Relaxed structures: P63mc BeO(0001)B on Pnma LaGaO3(110)

8 cells of BeO(0001)B on 1 of LaGaO3(110), with [11-20] along [001]; the film is strained by +2.5% and +2.2% in the plane and −0.7% along its normal. The learned potential PET-MAD placed the film on the substrate, for up to three pairs of terminations. DFT then relaxed up to 6 Å on each side of the interface, with the rest of the substrate held and the rest of the film rigid, and the same atoms of each slab alone.

The interface (72 Be, 18 Ga, 18 La and 126 O atoms), relaxed in r2SCAN+rVV10:
234
Lattice="5.5103 0 0 0 9.5152 0 0 0 53.76" pbc="T T F"
O 5.397 8.693 6.798
La 0.134 6.468 7.164
O 2.514 6.509 7.371
O 0.97 4.206 7.502
Ga 0.012 0.022 8.338
Ga 2.568 4.84 8.328
O 4.361 5.676 9.04
O 1.175 1.106 9.258
O 3.152 3.285 9.313
La 2.814 7.848 9.335
O 4.014 0.464 9.355
La 0.051 3.336 9.418
O 0.387 7.913 9.364
O 1.58 5.501 9.821
Ga 2.762 1.634 10.3
Ga 0.005 6.353 10.535
O 3.995 7.277 11.321
La 5.508 0.012 11.528
O 1.499 2.657 11.514
O 2.408 0.038 11.569
O 4.237 2.099 11.622
O 5.149 4.754 11.596
La 2.75 4.775 11.732
O 1.208 7.063 11.909
Ga 0 3.183 12.703
Ga 2.755 7.941 12.703
O 4.277 8.883 13.539
La 2.784 1.526 13.724
O 1.233 4.294 13.778
O 3.137 6.325 13.783
O 0.382 1.625 13.864
O 3.988 3.656 13.87
La 0.028 6.424 13.923
O 1.522 8.583 14.109
Ga 0 0.01 14.945
Ga 2.755 4.767 14.945
O 3.988 0.952 15.781
La 5.482 3.11 15.967
O 1.522 5.878 16.02
O 5.129 7.91 16.026
O 2.374 3.209 16.107
O 4.277 5.24 16.112
La 2.727 8.009 16.166
O 1.233 0.652 16.351
Ga 2.755 1.594 17.187
Ga 0 6.352 17.187
O 4.277 2.536 18.023
La 2.784 4.695 18.209
O 0.382 4.794 18.349
O 1.233 7.463 18.262
O 3.137 9.494 18.268
La 0.028 0.078 18.408
O 3.988 6.825 18.354
O 1.522 2.236 18.594
Ga 0 3.178 19.429
Ga 2.755 7.936 19.429
O 3.988 4.12 20.265
O 5.129 1.563 20.51
La 5.482 6.279 20.451
O 1.522 9.047 20.505
La 2.727 1.662 20.65
O 2.374 6.378 20.591
O 4.277 8.409 20.596
O 1.233 3.821 20.836
Ga 0.015 0.016 21.687
Ga 2.742 4.783 21.666
O 4.263 5.748 22.439
O 1.327 1.087 22.66
La 2.778 7.916 22.673
O 3.071 3.217 22.845
O 4.072 0.576 22.889
La 5.508 3.154 22.868
O 1.546 5.579 23.046
O 0.372 8.015 22.953
Ga 5.454 6.322 23.828
Ga 2.732 1.584 24.029
O 5.23 4.725 24.816
O 4.033 7.208 24.756
O 1.315 2.521 24.91
O 2.33 9.409 24.891
La 5.467 0.017 24.996
O 4.278 2.091 25.145
La 2.658 4.69 25.053
O 1.439 6.943 25.856
Ga 2.873 8.039 26.013
Ga 5.41 3.315 26.128
O 1.359 4.113 27.032
O 3.939 4.166 27.041
O 4.233 8.607 27.059
La 5.456 6.137 27.618
Be 2.659 3.774 27.883
Be 4.089 8.979 28.617
O 4.104 0.923 29.38
O 2.706 3.452 29.384
O 2.803 8.234 29.427
O 5.4 8.175 29.398
O 1.339 1.07 29.507
O 5.457 3.444 29.522
O 4.097 5.811 29.531
O 1.324 5.854 29.468
Be 1.279 2.623 29.93
Be 4.134 2.63 29.895
Be 0.04 0.343 30.003
Be 2.644 0.339 30.008
Be 2.708 5.046 29.997
Be 1.382 7.45 29.963
Be 5.448 4.917 30.103
Be 4.073 7.342 30.086
O 2.714 0.271 31.646
O 5.47 0.266 31.637
O 4.075 2.623 31.595
O 1.341 2.652 31.636
O 2.706 5.022 31.629
O 1.345 7.427 31.605
O 5.469 5.026 31.685
O 4.091 7.403 31.671
Be 1.34 1.075 32.16
Be 4.087 1.061 32.156
Be 2.707 3.418 32.151
Be 5.469 3.411 32.155
Be 1.338 5.822 32.166
Be 4.086 5.808 32.185
Be 2.713 8.216 32.172
Be 5.475 8.211 32.167
O 1.335 1.059 33.802
O 4.09 1.059 33.802
O 2.713 3.438 33.802
O 5.468 3.438 33.802
O 1.335 5.816 33.802
O 4.09 5.816 33.802
O 2.713 8.195 33.802
O 5.468 8.195 33.802
Be 2.714 0.267 34.322
Be 5.469 0.267 34.322
Be 1.336 2.646 34.322
Be 4.091 2.646 34.322
Be 2.714 5.024 34.322
Be 5.469 5.024 34.322
Be 1.336 7.403 34.322
Be 4.091 7.403 34.322
O 2.713 0.267 35.972
O 5.469 0.267 35.972
O 1.336 2.645 35.972
O 4.091 2.645 35.972
O 2.713 5.024 35.972
O 5.469 5.024 35.972
O 1.336 7.403 35.972
O 4.091 7.403 35.972
Be 1.335 1.059 36.49
Be 4.09 1.059 36.49
Be 2.712 3.438 36.49
Be 5.468 3.438 36.49
Be 1.335 5.816 36.49
Be 4.09 5.816 36.49
Be 2.712 8.195 36.49
Be 5.468 8.195 36.49
O 1.335 1.059 38.139
O 4.09 1.059 38.139
O 2.713 3.438 38.139
O 5.468 3.438 38.139
O 1.335 5.816 38.139
O 4.09 5.816 38.139
O 2.713 8.195 38.139
O 5.468 8.195 38.139
Be 2.714 0.267 38.659
Be 5.469 0.267 38.659
Be 1.336 2.646 38.659
Be 4.091 2.646 38.659
Be 2.714 5.024 38.659
Be 5.469 5.024 38.659
Be 1.336 7.403 38.659
Be 4.091 7.403 38.659
O 2.713 0.267 40.308
O 5.469 0.267 40.308
O 1.336 2.645 40.308
O 4.091 2.645 40.308
O 2.713 5.024 40.308
O 5.469 5.024 40.308
O 1.336 7.403 40.308
O 4.091 7.403 40.308
Be 1.335 1.059 40.826
Be 4.09 1.059 40.826
Be 2.712 3.438 40.826
Be 5.468 3.438 40.826
Be 1.335 5.816 40.826
Be 4.09 5.816 40.826
Be 2.712 8.195 40.826
Be 5.468 8.195 40.826
O 1.335 1.059 42.476
O 4.09 1.059 42.476
O 2.713 3.438 42.476
O 5.468 3.438 42.476
O 1.335 5.816 42.476
O 4.09 5.816 42.476
O 2.713 8.195 42.476
O 5.468 8.195 42.476
Be 2.714 0.267 42.995
Be 5.469 0.267 42.995
Be 1.336 2.646 42.995
Be 4.091 2.646 42.995
Be 2.714 5.024 42.995
Be 5.469 5.024 42.995
Be 1.336 7.403 42.995
Be 4.091 7.403 42.995
O 2.725 0.273 44.639
O 5.459 0.273 44.64
O 1.337 2.647 44.626
O 4.092 2.632 44.639
O 2.704 5.031 44.64
O 5.48 5.031 44.639
O 1.337 7.39 44.639
O 4.092 7.404 44.626
Be 4.092 1.058 45.086
Be 1.337 5.816 45.086
Be 1.337 1.101 45.198
Be 2.679 3.417 45.198
Be 5.505 3.418 45.198
Be 4.092 5.859 45.198
Be 2.75 8.175 45.198
Be 5.435 8.175 45.198
O 1.337 0.974 46.79
O 4.093 1.057 46.827
O 2.788 3.478 46.79
O 5.39 3.482 46.79
O 4.092 5.732 46.79
O 1.337 5.815 46.827
O 0.033 8.236 46.79
O 2.635 8.239 46.79
Be 2.676 0.246 46.967
Be 5.509 0.244 46.964
Be 4.09 2.688 46.966
Be 2.754 5.001 46.964
Be 5.431 5.004 46.967
Be 1.335 7.445 46.966

The strained slab of P63mc BeO(0001)B alone (72 Be and 72 O atoms), relaxed in r2SCAN+rVV10:
144
Lattice="5.5103 0 0 0 9.5152 0 0 0 32" pbc="T T F"
Be 4.098 4.252 6.981
Be 4.098 9.01 6.981
O 4.098 0.959 7.513
O 2.821 3.506 7.474
O 5.375 3.506 7.474
O 4.098 5.716 7.513
O 2.821 8.264 7.474
O 5.375 8.264 7.474
O 1.343 1.127 7.597
O 1.343 5.885 7.597
Be 1.343 2.677 7.913
Be 1.343 7.435 7.913
Be 0.088 0.36 8.108
Be 2.599 0.36 8.108
Be 4.098 2.512 8.066
Be 0.088 5.118 8.108
Be 2.599 5.118 8.108
Be 4.098 7.269 8.066
O 2.716 0.296 9.719
O 5.481 0.296 9.718
O 4.098 2.636 9.68
O 1.343 2.709 9.652
O 2.716 5.053 9.718
O 5.481 5.054 9.719
O 4.098 7.393 9.68
O 1.343 7.467 9.652
Be 1.343 1.112 10.223
Be 4.098 1.07 10.24
Be 2.71 3.462 10.213
Be 5.487 3.462 10.213
Be 4.098 5.827 10.24
Be 1.343 5.869 10.223
Be 2.71 8.219 10.213
Be 5.487 8.22 10.213
O 1.343 1.085 11.858
O 4.098 1.085 11.858
O 2.721 3.463 11.858
O 5.476 3.463 11.858
O 1.343 5.842 11.858
O 4.098 5.842 11.858
O 2.721 8.221 11.858
O 5.476 8.221 11.858
Be 2.721 0.293 12.378
Be 5.477 0.293 12.378
Be 1.344 2.671 12.378
Be 4.099 2.671 12.378
Be 2.721 5.05 12.378
Be 5.477 5.05 12.378
Be 1.344 7.429 12.378
Be 4.099 7.429 12.378
O 2.721 0.292 14.027
O 5.477 0.292 14.027
O 1.344 2.671 14.027
O 4.099 2.671 14.027
O 2.721 5.05 14.027
O 5.477 5.05 14.027
O 1.344 7.429 14.027
O 4.099 7.429 14.027
Be 1.343 1.085 14.545
Be 4.098 1.085 14.545
Be 2.72 3.463 14.545
Be 5.475 3.463 14.545
Be 1.343 5.842 14.545
Be 4.098 5.842 14.545
Be 2.72 8.221 14.545
Be 5.475 8.221 14.545
O 1.343 1.085 16.195
O 4.098 1.085 16.195
O 2.721 3.463 16.195
O 5.476 3.463 16.195
O 1.343 5.842 16.195
O 4.098 5.842 16.195
O 2.721 8.221 16.195
O 5.476 8.221 16.195
Be 2.721 0.293 16.715
Be 5.477 0.293 16.715
Be 1.344 2.671 16.715
Be 4.099 2.671 16.715
Be 2.721 5.05 16.715
Be 5.477 5.05 16.715
Be 1.344 7.429 16.715
Be 4.099 7.429 16.715
O 2.721 0.292 18.364
O 5.477 0.292 18.364
O 1.344 2.671 18.364
O 4.099 2.671 18.364
O 2.721 5.05 18.364
O 5.477 5.05 18.364
O 1.344 7.429 18.364
O 4.099 7.429 18.364
Be 1.343 1.085 18.882
Be 4.098 1.085 18.882
Be 2.72 3.463 18.882
Be 5.475 3.463 18.882
Be 1.343 5.842 18.882
Be 4.098 5.842 18.882
Be 2.72 8.221 18.882
Be 5.475 8.221 18.882
O 1.343 1.085 20.532
O 4.098 1.085 20.532
O 2.721 3.463 20.532
O 5.476 3.463 20.532
O 1.343 5.842 20.532
O 4.098 5.842 20.532
O 2.721 8.221 20.532
O 5.476 8.221 20.532
Be 2.721 0.293 21.051
Be 5.477 0.293 21.051
Be 1.344 2.671 21.051
Be 4.099 2.671 21.051
Be 2.721 5.05 21.051
Be 5.477 5.05 21.051
Be 1.344 7.429 21.051
Be 4.099 7.429 21.051
O 2.733 0.299 22.695
O 5.467 0.299 22.696
O 1.345 2.673 22.681
O 4.1 2.658 22.695
O 2.712 5.057 22.696
O 5.488 5.057 22.695
O 1.345 7.416 22.695
O 4.1 7.43 22.681
Be 4.1 1.084 23.141
Be 1.344 5.842 23.141
Be 1.345 1.127 23.254
Be 0.002 3.444 23.254
Be 2.687 3.443 23.253
Be 4.1 5.885 23.254
Be 2.758 8.201 23.254
Be 5.442 8.201 23.253
O 1.345 1 24.846
O 2.796 3.504 24.845
O 5.397 3.507 24.846
O 4.1 5.758 24.846
O 0.04 8.262 24.845
O 2.642 8.265 24.846
O 4.1 1.083 24.883
O 1.345 5.841 24.883
Be 0.007 0.27 25.02
Be 2.683 0.272 25.023
Be 4.098 2.714 25.022
Be 2.762 5.027 25.02
Be 5.439 5.03 25.023
Be 1.343 7.471 25.022

The interface (72 Be, 18 Ga, 18 La and 126 O atoms), relaxed in r2SCAN+rVV10:
234
Lattice="5.5103 0 0 0 9.5152 0 0 0 53.76" pbc="T T F"
O 2.406 6.041 6.927
O 4.608 8.413 7.002
La 0.14 6.249 7.059
O 4.757 4.139 7.19
Ga 3.097 4.709 7.982
Ga 5.481 9.45 8.18
O 1.237 1.104 8.822
La 2.917 7.907 9.008
O 4.123 5.893 9.079
La 0.02 3.222 9.229
O 3.028 3.272 9.197
O 0.554 7.936 9.197
O 4.084 0.525 9.28
O 1.294 5.295 9.287
Ga 2.732 1.595 10.131
Ga 0.038 6.351 10.325
O 4.102 7.419 11.138
O 2.372 0.034 11.348
O 1.475 2.617 11.299
La 5.49 0.003 11.355
O 4.228 2.115 11.416
O 5.122 4.748 11.38
La 2.717 4.785 11.389
O 1.328 6.92 11.646
Ga 0 3.183 12.48
Ga 2.755 7.941 12.48
O 4.277 8.883 13.316
La 2.784 1.526 13.502
O 0.382 1.625 13.642
O 3.988 3.656 13.647
O 1.233 4.294 13.556
O 3.137 6.325 13.561
La 0.028 6.424 13.701
O 1.522 8.583 13.887
Ga 0 0.01 14.723
Ga 2.755 4.767 14.723
O 3.988 0.952 15.558
La 5.482 3.11 15.744
O 1.522 5.878 15.798
O 5.129 7.91 15.803
O 2.374 3.209 15.884
O 4.277 5.24 15.89
La 2.727 8.009 15.943
O 1.233 0.652 16.129
Ga 2.755 1.594 16.965
Ga 0 6.352 16.965
O 4.277 2.536 17.801
La 2.784 4.695 17.986
O 1.233 7.463 18.04
O 3.137 9.494 18.045
O 0.382 4.794 18.127
O 3.988 6.825 18.132
La 0.028 0.078 18.185
O 1.522 2.236 18.371
Ga 0 3.178 19.207
Ga 2.755 7.936 19.207
O 3.988 4.12 20.043
La 5.482 6.279 20.229
O 5.129 1.563 20.288
O 1.522 9.047 20.282
La 2.727 1.662 20.428
O 2.374 6.378 20.369
O 4.277 8.409 20.374
O 1.233 3.821 20.613
Ga 0.012 9.512 21.447
Ga 2.732 4.767 21.471
O 4.2 5.746 22.294
O 1.278 1.07 22.508
La 2.78 7.927 22.483
O 4.053 0.558 22.649
O 3.136 3.132 22.566
La 0.006 3.186 22.578
O 0.376 7.949 22.566
O 1.427 5.327 22.826
Ga 5.435 6.335 23.651
Ga 2.768 1.573 23.796
O 4.068 7.444 24.535
O 1.442 2.671 24.655
O 2.393 9.408 24.693
La 5.499 9.418 24.691
O 4.957 4.7 24.758
La 2.595 4.848 24.937
O 1.187 6.841 24.97
O 4.289 1.99 25.089
Ga 0.01 3.175 25.727
Ga 2.487 7.897 25.852
O 3.114 6.414 26.76
O 1.051 8.588 26.932
O 0.924 4.128 26.966
La 5.346 6.388 27.244
Be 1.179 3.885 28.49
Be 1.249 8.831 28.458
O 1.193 0.698 29.319
O 2.473 3.243 29.259
O 5.419 3.223 29.317
O 1.171 5.486 29.29
O 5.405 7.945 29.267
O 2.48 8.006 29.322
O 3.949 0.833 29.39
O 4 5.609 29.363
Be 3.952 2.389 29.719
Be 2.66 4.812 29.848
Be 3.898 7.183 29.823
Be 2.659 0.075 29.91
Be 5.244 0.084 29.883
Be 1.196 2.274 29.872
Be 5.268 4.783 29.942
Be 1.22 7.102 29.91
O 2.576 0.026 31.534
O 5.324 0.016 31.514
O 1.199 2.37 31.494
O 3.948 2.431 31.462
O 2.58 4.79 31.489
O 5.328 4.781 31.535
O 1.192 7.138 31.507
O 3.942 7.183 31.476
Be 1.196 0.801 32.043
Be 3.95 0.836 32.023
Be 2.583 3.189 32.012
Be 5.32 3.18 32.022
Be 1.201 5.559 32.044
Be 3.947 5.584 32.034
Be 2.575 7.962 32.035
Be 5.319 7.957 32.029
O 1.195 0.814 33.666
O 3.95 0.814 33.666
O 2.572 3.193 33.666
O 5.327 3.193 33.666
O 1.195 5.572 33.666
O 3.95 5.572 33.666
O 2.572 7.951 33.666
O 5.327 7.951 33.666
Be 2.573 0.022 34.186
Be 5.328 0.022 34.186
Be 1.196 2.401 34.186
Be 3.951 2.401 34.186
Be 2.573 4.78 34.186
Be 5.328 4.78 34.186
Be 1.196 7.159 34.186
Be 3.951 7.159 34.186
O 2.573 0.022 35.836
O 5.328 0.022 35.836
O 1.195 2.401 35.836
O 3.951 2.401 35.836
O 2.573 4.78 35.836
O 5.328 4.78 35.836
O 1.195 7.159 35.836
O 3.951 7.159 35.836
Be 1.194 0.814 36.354
Be 3.95 0.814 36.354
Be 2.572 3.193 36.354
Be 5.327 3.193 36.354
Be 1.194 5.572 36.354
Be 3.95 5.572 36.354
Be 2.572 7.951 36.354
Be 5.327 7.951 36.354
O 1.195 0.814 38.003
O 3.95 0.814 38.003
O 2.572 3.193 38.003
O 5.327 3.193 38.003
O 1.195 5.572 38.003
O 3.95 5.572 38.003
O 2.572 7.951 38.003
O 5.327 7.951 38.003
Be 2.573 0.022 38.523
Be 5.328 0.022 38.523
Be 1.196 2.401 38.523
Be 3.951 2.401 38.523
Be 2.573 4.78 38.523
Be 5.328 4.78 38.523
Be 1.196 7.159 38.523
Be 3.951 7.159 38.523
O 2.573 0.022 40.172
O 5.328 0.022 40.172
O 1.195 2.401 40.172
O 3.951 2.401 40.172
O 2.573 4.78 40.172
O 5.328 4.78 40.172
O 1.195 7.159 40.172
O 3.951 7.159 40.172
Be 1.194 0.814 40.69
Be 3.95 0.814 40.69
Be 2.572 3.193 40.69
Be 5.327 3.193 40.69
Be 1.194 5.572 40.69
Be 3.95 5.572 40.69
Be 2.572 7.951 40.69
Be 5.327 7.951 40.69
O 1.195 0.814 42.34
O 3.95 0.814 42.34
O 2.572 3.193 42.34
O 5.327 3.193 42.34
O 1.195 5.572 42.34
O 3.95 5.572 42.34
O 2.572 7.951 42.34
O 5.327 7.951 42.34
Be 2.573 0.022 42.859
Be 5.328 0.022 42.859
Be 1.196 2.401 42.859
Be 3.951 2.401 42.859
Be 2.573 4.78 42.859
Be 5.328 4.78 42.859
Be 1.196 7.159 42.859
Be 3.951 7.159 42.859
O 2.564 0.029 44.504
O 5.339 0.029 44.503
O 1.196 2.388 44.503
O 3.952 2.402 44.49
O 2.584 4.786 44.503
O 5.319 4.786 44.504
O 3.952 7.146 44.503
O 1.196 7.16 44.49
Be 1.196 0.814 44.95
Be 3.951 5.571 44.95
Be 3.952 0.857 45.062
Be 2.609 3.173 45.062
Be 5.294 3.173 45.062
Be 1.197 5.614 45.062
Be 2.539 7.931 45.062
Be 5.364 7.931 45.062
O 3.951 0.73 46.654
O 1.197 0.813 46.691
O 2.494 3.237 46.654
O 5.402 3.234 46.654
O 1.196 5.487 46.654
O 3.952 5.571 46.691
O 2.647 7.992 46.654
O 5.249 7.995 46.654
Be 2.614 -0.001 46.828
Be 5.29 0.002 46.831
Be 1.194 2.443 46.83
Be 2.535 4.76 46.831
Be 5.369 4.757 46.828
Be 3.95 7.201 46.83

The interface (72 Be, 18 Ga, 18 La and 126 O atoms), relaxed in r2SCAN+rVV10:
234
Lattice="5.5103 0 0 0 9.5152 0 0 0 53.76" pbc="T T F"
O 5.102 1.419 6.944
La 2.829 1.563 7.044
O 1.742 3.719 7.071
O 1.872 9.005 7.157
Ga 0.242 0.059 8.007
Ga 2.757 4.683 8.191
O 4.142 5.788 8.619
O 3.316 3.125 9.137
La 0.157 3.271 9.076
La 2.728 7.884 9.056
O 3.957 0.415 9.154
O 1.26 1.199 9.177
O 0.288 8.027 9.173
O 1.483 5.425 9.372
Ga 5.452 6.349 10.125
Ga 2.823 1.587 10.273
O 4.006 7.24 11.089
O 5.127 4.717 11.223
La 5.478 9.436 11.246
O 1.574 2.729 11.328
O 2.393 0.014 11.39
O 4.303 2.026 11.445
La 2.724 4.856 11.492
O 1.244 6.99 11.587
Ga 0 3.183 12.457
Ga 2.755 7.941 12.457
O 4.277 8.883 13.293
La 2.784 1.526 13.479
O 1.233 4.294 13.532
O 3.137 6.325 13.537
O 0.382 1.625 13.619
O 3.988 3.656 13.624
La 0.028 6.424 13.678
O 1.522 8.583 13.864
Ga 0 0.01 14.699
Ga 2.755 4.767 14.699
O 3.988 0.952 15.535
La 5.482 3.11 15.721
O 1.522 5.878 15.774
O 5.129 7.91 15.78
O 2.374 3.209 15.861
O 4.277 5.24 15.866
La 2.727 8.009 15.92
O 1.233 0.652 16.106
Ga 2.755 1.594 16.941
Ga 0 6.352 16.941
O 4.277 2.536 17.777
La 2.784 4.695 17.963
O 1.233 7.463 18.017
O 3.137 9.494 18.022
O 0.382 4.794 18.103
O 3.988 6.825 18.108
La 0.028 0.078 18.162
O 1.522 2.236 18.348
Ga 0 3.178 19.184
Ga 2.755 7.936 19.184
O 3.988 4.12 20.019
La 5.482 6.279 20.205
O 5.129 1.563 20.264
O 2.374 6.378 20.345
O 1.522 9.047 20.259
La 2.727 1.662 20.404
O 4.277 8.409 20.351
O 1.233 3.821 20.59
Ga 5.505 0.005 21.449
Ga 2.767 4.76 21.473
O 4.285 5.771 22.182
La 2.765 7.84 22.399
O 1.239 1.089 22.476
O 3.152 3.091 22.455
La 0.029 3.218 22.555
O 3.983 0.449 22.659
O 0.373 7.953 22.658
O 1.57 5.445 22.9
Ga 2.72 1.609 23.719
Ga 5.479 6.318 23.662
O 4.984 4.705 24.497
O 3.968 7.292 24.513
O 1.49 2.776 24.63
La 5.376 9.348 24.731
O 2.191 0.101 24.867
O 4.29 1.943 24.94
La 2.594 4.916 25.18
O 1.32 6.997 25.319
Ga 5.399 3.289 25.632
Ga 2.74 8.078 25.765
O 1.098 3.88 26.93
O 4.093 3.869 26.923
O 3.932 8.87 26.879
La 2.704 1.984 27.451
Be 5.357 4.288 27.809
Be 4.045 8.585 28.444
O 3.99 7.144 29.244
O 2.697 9.415 29.229
O 1.262 2.22 29.315
O 5.362 4.626 29.284
O 5.287 9.354 29.28
O 3.987 2.26 29.359
O 2.62 4.627 29.39
O 1.244 7.006 29.374
Be 1.204 0.625 29.802
Be 3.939 5.448 29.772
Be 1.297 5.457 29.796
Be 4.012 0.716 29.927
Be 5.387 3.021 29.862
Be 2.545 7.739 29.852
Be 5.45 7.734 29.87
Be 2.615 3.155 29.959
O 1.234 0.647 31.454
O 3.995 0.674 31.517
O 2.617 3.045 31.54
O 5.377 3.045 31.484
O 1.233 5.424 31.499
O 4.005 5.452 31.462
O 2.62 7.813 31.492
O 5.373 7.806 31.506
Be 1.238 2.248 32.022
Be 3.998 2.263 32.04
Be 2.614 4.663 32.014
Be 5.376 4.658 32.009
Be 1.238 7.002 32.016
Be 3.999 7.017 32.014
Be 2.612 9.38 32.02
Be 5.375 9.375 32.024
O 1.24 2.258 33.659
O 3.995 2.258 33.659
O 2.617 4.637 33.659
O 5.372 4.637 33.659
O 1.24 7.016 33.659
O 3.995 7.016 33.659
O 2.617 9.395 33.659
O 5.372 9.395 33.659
Be 1.241 0.672 34.178
Be 3.996 0.672 34.178
Be 2.618 3.05 34.178
Be 5.373 3.05 34.178
Be 1.241 5.429 34.178
Be 3.996 5.429 34.178
Be 2.618 7.808 34.178
Be 5.373 7.808 34.178
O 1.241 0.672 35.828
O 3.996 0.672 35.828
O 2.618 3.051 35.828
O 5.373 3.051 35.828
O 1.241 5.429 35.828
O 3.996 5.429 35.828
O 2.618 7.808 35.828
O 5.373 7.808 35.828
Be 1.239 2.259 36.346
Be 3.995 2.259 36.346
Be 2.617 4.637 36.346
Be 5.372 4.637 36.346
Be 1.239 7.016 36.346
Be 3.995 7.016 36.346
Be 2.617 9.395 36.346
Be 5.372 9.395 36.346
O 1.24 2.258 37.995
O 3.995 2.258 37.995
O 2.617 4.637 37.995
O 5.372 4.637 37.995
O 1.24 7.016 37.995
O 3.995 7.016 37.995
O 2.617 9.395 37.995
O 5.372 9.395 37.995
Be 1.241 0.672 38.515
Be 3.996 0.672 38.515
Be 2.618 3.05 38.515
Be 5.373 3.05 38.515
Be 1.241 5.429 38.515
Be 3.996 5.429 38.515
Be 2.618 7.808 38.515
Be 5.373 7.808 38.515
O 1.241 0.672 40.165
O 3.996 0.672 40.165
O 2.618 3.051 40.165
O 5.373 3.051 40.165
O 1.241 5.429 40.165
O 3.996 5.429 40.165
O 2.618 7.808 40.165
O 5.373 7.808 40.165
Be 1.239 2.259 40.682
Be 3.995 2.259 40.682
Be 2.617 4.637 40.682
Be 5.372 4.637 40.682
Be 1.239 7.016 40.682
Be 3.995 7.016 40.682
Be 2.617 9.395 40.682
Be 5.372 9.395 40.682
O 1.24 2.258 42.332
O 3.995 2.258 42.332
O 2.617 4.637 42.332
O 5.372 4.637 42.332
O 1.24 7.016 42.332
O 3.995 7.016 42.332
O 2.617 9.395 42.332
O 5.372 9.395 42.332
Be 1.241 0.672 42.852
Be 3.996 0.672 42.852
Be 2.618 3.05 42.852
Be 5.373 3.05 42.852
Be 1.241 5.429 42.852
Be 3.996 5.429 42.852
Be 2.618 7.808 42.852
Be 5.373 7.808 42.852
O 1.241 0.67 44.482
O 3.997 0.685 44.495
O 2.629 3.044 44.495
O 5.364 3.044 44.496
O 1.242 5.442 44.495
O 3.997 5.428 44.482
O 2.609 7.802 44.496
O 5.385 7.802 44.495
Be 3.996 2.259 44.942
Be 1.241 7.016 44.942
Be 1.242 2.216 45.054
Be 2.654 4.657 45.054
Be 5.339 4.657 45.054
Be 3.997 6.974 45.054
Be 2.584 9.415 45.054
Be 5.409 9.415 45.054
O 1.241 2.343 46.646
O 2.539 4.593 46.647
O 5.447 4.596 46.646
O 3.996 7.101 46.646
O 2.692 9.354 46.646
O 5.294 9.351 46.647
O 3.997 2.26 46.683
O 1.242 7.018 46.683
Be 3.995 0.629 46.822
Be 2.58 3.071 46.823
Be 5.414 3.074 46.821
Be 1.239 5.387 46.822
Be 2.659 7.831 46.821
Be 5.335 7.828 46.823
